Relaxed surfaces of Ba2Ti5O9 (P4/mmm)

Miller indices refer to the conventional cell with roughly a = 4.1 Å, c = 12.3 Å. A slab's termination, or an adsorbate's site, needn't be the most stable one. Unless it was free, the lattice is the bulk crystal's, which may come from another functional.

A (001) slab (4 Ba, 18 O and 10 Ti atoms, net moment 0.5 μB), relaxed in RPBE with the first 16 atoms held:
32
Lattice="4.0623 0 0 0 8.1223 0 0 0 26.2023" pbc="T T F"
O 3.973 1.956 6.633
O 2.035 3.932 6.623
O 0.089 6.017 6.633
O 2.027 7.993 6.623
Ti 2.16 2.129 6.737
Ti 1.902 6.19 6.737
Ba 4.047 0.015 8.587
O 2.027 2.011 8.646
Ba 0.015 4.076 8.587
O 2.035 6.073 8.646
Ti 2.031 2.031 10.657
Ti 2.031 6.092 10.657
O 2.031 0 10.791
O 0 2.031 10.791
O 2.031 4.061 10.791
O 0 6.092 10.791
Ti 2.03 0.001 12.84
Ti 4.061 2.031 12.84
Ti 2.033 4.062 12.84
Ti 0.001 6.092 12.84
O 4.061 0 12.894
O 0.001 4.061 12.894
O 2.031 0.001 14.973
O 0 2.031 14.973
O 2.031 4.062 14.973
O 0 6.092 14.973
Ti 2.031 2.031 15.096
Ti 2.031 6.092 15.096
Ba 0 0.001 16.881
Ba 0 4.062 16.881
O 2.031 2.031 17.023
O 2.031 6.092 17.023

A (001) slab with H added as an adsorbate (8 Ba, 1 H, 36 O and 20 Ti atoms), relaxed in RPBE with the first 32 atoms held:
65
Lattice="-8.1245 0 0 -4.0623 -8.1223 0 0 0 26.2023" pbc="T T F"
O -10.156 -6.092 6.659
O -6.093 -6.092 6.659
O -6.093 -2.031 6.659
O -2.031 -2.031 6.659
Ba -8.124 -4.062 6.797
Ba -4.062 -4.062 6.797
Ba -4.062 0 6.797
Ba 0 0 6.797
Ti -10.156 -6.092 8.591
Ti -6.094 -6.092 8.591
Ti -6.093 -2.031 8.591
Ti -2.031 -2.031 8.591
O -8.125 -6.092 8.713
O -4.062 -6.092 8.713
O -6.093 -4.061 8.713
O -2.031 -4.061 8.713
O -8.124 -2.031 8.713
O -4.062 -2.031 8.713
O -6.093 0 8.713
O -2.031 0 8.713
Ti -8.125 -6.092 10.833
Ti -4.062 -6.092 10.833
O -8.125 -4.061 10.833
Ti -6.093 -4.061 10.833
O -4.062 -4.061 10.833
Ti -2.031 -4.061 10.833
Ti -8.125 -2.031 10.833
Ti -4.062 -2.031 10.833
Ti -6.093 0 10.833
O -4.062 0 10.833
Ti -2.031 0 10.833
O 0 0 10.833
O -10.154 -8.12 12.914
Ti -10.155 -6.087 12.945
O -8.124 -6.091 12.912
Ti -6.087 -6.101 12.945
O -4.059 -6.094 12.911
O -6.093 -4.059 12.916
O -2.031 -4.061 12.914
O -8.124 -2.028 12.912
Ti -6.087 -2.03 12.948
O -4.065 -2.028 12.914
Ti -2.042 -2.027 12.942
O -2.033 -0.001 12.915
Ba -8.145 -8.11 14.996
O -6.092 -6.117 15.029
Ba -8.119 -4.051 14.95
Ba -4.07 -4.079 14.999
O -2.039 -2.018 15.048
Ba -8.097 -0.022 14.986
O -10.161 -6.085 15.072
O -6.081 -1.997 15.071
Ti -5.972 -6.205 16.884
Ti -9.991 -5.902 16.93
Ti -6.209 -2.235 16.932
Ti -2.183 -1.995 16.894
O -6.09 -8.118 17.021
O -8.204 -6.082 17.022
O -6.112 -4.04 17.011
O -3.991 -1.991 17.047
O -4.189 -6.071 17.063
O -2.026 -4.025 17.05
O -8.006 -1.988 17.078
O -10.286 -7.955 17.417
H -11.191 -7.986 17.777

A (001) slab (8 Ba, 36 O and 20 Ti atoms), relaxed in RPBE with the first 32 atoms held:
64
Lattice="-8.1245 0 0 -4.0623 -8.1223 0 0 0 26.2023" pbc="T T F"
O -10.156 -6.092 6.659
O -6.093 -6.092 6.659
O -6.093 -2.031 6.659
O -2.031 -2.031 6.659
Ba -8.124 -4.062 6.797
Ba -4.062 -4.062 6.797
Ba -4.062 0 6.797
Ba 0 0 6.797
Ti -10.156 -6.092 8.591
Ti -6.094 -6.092 8.591
Ti -6.093 -2.031 8.591
Ti -2.031 -2.031 8.591
O -8.125 -6.092 8.713
O -4.062 -6.092 8.713
O -6.093 -4.061 8.713
O -2.031 -4.061 8.713
O -8.124 -2.031 8.713
O -4.062 -2.031 8.713
O -6.093 0 8.713
O -2.031 0 8.713
Ti -8.125 -6.092 10.833
Ti -4.062 -6.092 10.833
O -8.125 -4.061 10.833
Ti -6.093 -4.061 10.833
O -4.062 -4.061 10.833
Ti -2.031 -4.061 10.833
Ti -8.125 -2.031 10.833
Ti -4.062 -2.031 10.833
Ti -6.093 0 10.833
O -4.062 0 10.833
Ti -2.031 0 10.833
O 0 0 10.833
O -10.155 -8.119 12.894
O -6.093 -8.119 12.899
O -8.125 -6.089 12.894
O -4.061 -6.089 12.896
O -6.092 -4.058 12.896
O -2.03 -4.061 12.896
O -8.124 -2.028 12.895
O -4.064 -2.028 12.896
Ti -10.151 -6.093 13.001
Ti -6.088 -6.096 12.997
Ti -6.091 -2.034 13
Ti -2.03 -2.031 12.995
O -10.156 -6.072 15.021
O -6.095 -6.073 15.022
O -6.087 -2.011 15.022
O -2.026 -2.012 15.023
Ba -8.137 -4.076 15.088
Ba -4.075 -4.077 15.089
Ba -8.107 -0.016 15.091
Ba -4.043 -0.017 15.09
Ti -10.024 -6.189 16.928
Ti -5.964 -6.191 16.927
Ti -6.219 -2.129 16.929
Ti -2.157 -2.13 16.927
O -10.149 -7.991 17.046
O -6.087 -7.994 17.045
O -8.21 -6.018 17.035
O -4.149 -6.018 17.034
O -6.095 -3.932 17.046
O -2.032 -3.934 17.045
O -8.032 -1.957 17.036
O -3.97 -1.957 17.036
